Relaxed point defects in GaHfCuS4 (P4122)

Each is one defect in a periodic cell, named by the atoms that it adds and removes. Nearby atoms may have rearranged, and its site needn't be the most stable one. Unless it was free, the lattice is the bulk crystal's, which may come from another functional.

Zn in place of one Cu atom (Cu15Ga16Hf16S64Zn, charge +1), relaxed in r2SCAN:
112
Lattice="7.2964 7.2964 -10.1023 7.2964 -7.2964 -10.1023 -7.2964 7.2964 -10.1023" pbc="T T T"
Ga 5.563 7.256 -27.784
S 7.234 5.487 -27.684
S 5.492 7.23 -25.357
S 5.492 3.715 -25.261
S 9.091 3.721 -25.255
Ga 7.254 5.555 -25.254
S 7.361 5.496 -22.832
Hf 9.161 3.646 -22.73
Hf 1.853 3.665 -22.739
S 3.581 5.501 -22.735
S 3.582 9.096 -22.729
Hf 1.857 10.937 -22.726
S 7.359 1.812 -22.629
Cu 5.528 5.526 -21.462
Hf 3.659 1.86 -20.264
S 1.801 7.358 -20.309
Ga 7.298 1.692 -20.204
Hf 10.944 1.855 -20.205
S 1.804 3.574 -20.211
S 5.5 3.582 -20.201
S 9.103 3.582 -20.211
Ga 0.002 8.993 -20.205
Hf 3.641 9.145 -20.211
S 1.801 10.877 -20.208
S 5.486 0.066 -20.098
S 12.798 0.069 -20.101
S 5.488 7.358 -20.104
Cu 1.763 5.525 -18.956
S -0.095 1.809 -17.786
S 7.224 1.808 -17.781
S -0.056 9.106 -17.779
S 3.716 -1.803 -17.673
S 11.01 -1.8 -17.677
Ga 5.626 -0.032 -17.677
S 3.737 1.788 -17.703
S 11.016 1.793 -17.68
Hf 5.466 3.688 -17.683
S 3.704 5.486 -17.671
Ga -1.683 7.305 -17.68
Ga 5.601 7.312 -17.686
S 3.716 9.087 -17.684
S 7.244 -1.821 -17.58
S -0.066 5.486 -17.579
S 7.243 5.503 -17.579
Zn 1.788 1.79 -16.41
Cu 9.061 1.773 -16.415
Cu 1.772 9.06 -16.4
S 5.489 -0.07 -15.258
S -1.817 7.241 -15.258
S 5.506 7.24 -15.258
S 5.508 -3.597 -15.167
S 9.1 -3.577 -15.155
Hf 3.686 -1.897 -15.155
Hf 10.939 -1.847 -15.15
Ga 7.305 -1.69 -15.154
S -1.807 3.72 -15.16
S 5.484 3.707 -15.164
S 9.088 3.719 -15.15
Hf 3.688 5.474 -15.153
Ga -0.033 5.62 -15.156
S 9.101 -0.059 -15.052
S 1.79 3.742 -15.129
Hf -3.658 5.446 -15.137
Ga 7.311 5.596 -15.147
S 1.802 7.22 -15.05
S 1.804 -0.099 -15.046
Cu -1.767 1.772 -13.899
Cu 5.522 1.764 -13.898
Cu -1.761 9.07 -13.899
S 7.348 -1.808 -12.728
S 0.06 5.484 -12.731
S 7.353 5.485 -12.727
S 3.572 -1.781 -12.638
Ga 1.691 0.006 -12.601
Ga 8.985 0.002 -12.629
S 3.573 1.804 -12.624
Hf 1.869 3.663 -12.567
S -3.719 5.499 -12.625
S 3.583 5.504 -12.633
Ga 1.685 7.298 -12.63
S -3.718 9.102 -12.646
S 3.584 9.101 -12.623
S 7.365 -5.489 -12.544
S 0.069 1.81 -12.532
S 7.352 1.806 -12.53
Cu 5.515 -1.781 -11.356
Cu -1.77 5.528 -11.355
Cu 5.526 5.528 -11.351
S 1.803 0.073 -10.193
S -5.492 7.37 -10.204
S 1.808 7.364 -10.208
Ga 7.302 -5.595 -10.133
S 5.513 -3.725 -10.093
Ga -0.009 1.693 -10.102
Hf 3.665 1.843 -10.096
S -1.799 3.576 -10.106
S 1.808 3.576 -10.084
S 5.498 3.58 -10.1
S 5.493 0.056 -10.001
Cu 1.768 -1.769 -8.86
Cu -5.525 5.531 -8.852
Cu 1.773 5.537 -8.852
S -0.058 1.81 -7.677
Hf 5.389 -3.61 -7.576
S 3.696 -1.786 -7.566
S 3.716 1.802 -7.578
Hf -1.862 3.639 -7.596
Hf 5.438 3.643 -7.583
Cu 1.771 1.771 -6.306
S 1.804 -0.06 -4.949
Cu -1.77 1.77 -3.789
Ga 1.687 -0.008 -2.527
